Relaxed structures: Si0.09375Ge0.90625/Si0.59375Ge0.28125Sn0.125 on Ge(001)

Each layer is strained to the substrate's lattice, and an alloy is one quasirandom cell.

A superlattice of the two layers (Ge53Si37Sn6), relaxed in r2SCAN:
96
Lattice="7.9903 0 0 0 7.9903 0 0 0 33.6489" pbc="T T T"
Ge 3.992 3.98 0.613
Ge 3.963 0.008 0.658
Ge 0 4.103 0.707
Si 0.029 7.87 0.804
Ge 5.988 0.003 2.098
Ge 2.017 4.011 2.078
Ge 5.971 3.979 2.089
Si 2.001 7.965 2.09
Ge 1.993 1.968 3.45
Si 5.996 1.993 3.467
Ge 2.033 6.014 3.495
Ge 5.96 5.985 3.507
Ge 4.02 1.99 4.856
Ge 7.965 1.992 4.861
Ge 0.002 5.991 4.882
Ge 3.995 5.992 4.942
Ge 4.002 0.015 6.318
Ge 7.985 0.001 6.299
Ge 3.998 3.973 6.313
Ge 7.99 3.988 6.294
Ge 1.995 0.008 7.722
Ge 5.997 0.003 7.731
Ge 1.994 3.985 7.72
Ge 6 3.989 7.73
Ge 1.995 1.999 9.145
Ge 1.998 5.989 9.139
Ge 5.996 5.994 9.147
Ge 5.999 1.994 9.152
Ge 0.006 1.979 10.566
Ge 3.993 1.996 10.561
Ge 0.002 6.01 10.573
Ge 3.997 5.993 10.567
Si 0.023 0.008 11.934
Ge 3.975 0.004 11.99
Ge 4.002 3.99 11.988
Ge 7.987 3.986 11.979
Si 1.941 0.006 13.306
Ge 6.056 0.03 13.335
Ge 1.993 3.99 13.394
Ge 6 3.963 13.423
Ge 1.973 1.933 14.749
Ge 1.956 6.057 14.726
Si 6.015 1.959 14.778
Ge 6.029 6.027 14.764
Ge 4.016 1.863 16.114
Ge 3.982 6.133 16.076
Ge 7.969 1.962 16.208
Ge 0.009 6.028 16.236
Sn 3.984 4.025 17.545
Si 0 0.008 17.631
Ge 0.01 3.986 17.634
Si 3.996 7.966 17.588
Si 2.01 7.979 18.944
Si 5.981 7.959 18.929
Si 6.053 4.029 19.022
Si 1.938 4.009 19.062
Si 2.093 1.977 20.275
Ge 5.9 1.984 20.293
Si 6.012 6.009 20.321
Si 1.974 6.017 20.356
Si 4.014 6.023 21.621
Si 3.958 1.979 21.709
Si 7.963 6.012 21.706
Sn 0.035 1.997 21.782
Ge 3.974 4.051 23.033
Si 4 7.949 23.006
Si 7.971 7.849 23.145
Si 0.006 4.155 23.177
Si 2.004 4.171 24.447
Ge 2.016 7.834 24.389
Ge 5.972 4.016 24.522
Ge 5.964 7.971 24.46
Sn 2.058 2.008 25.801
Si 5.931 1.969 25.832
Si 2.026 6.005 25.925
Ge 5.962 6.022 25.96
Ge 4.107 1.878 27.348
Si 3.959 6.098 27.265
Ge 0.035 6.025 27.364
Sn 7.888 1.978 27.452
Si 4.008 7.911 28.747
Sn 4.013 4.055 28.774
Ge 7.983 4.112 28.916
Si 0.002 7.876 28.896
Si 2.044 7.945 30.148
Si 5.961 7.886 30.146
Si 1.951 4.029 30.287
Si 6.049 4.085 30.307
Si 2.096 1.963 31.455
Ge 5.901 1.954 31.455
Si 2.008 6.02 31.606
Si 5.991 6.031 31.649
Sn 0.029 1.927 32.948
Si 3.969 1.979 32.878
Si 3.99 6.005 32.938
Si 0.011 6.056 32.964
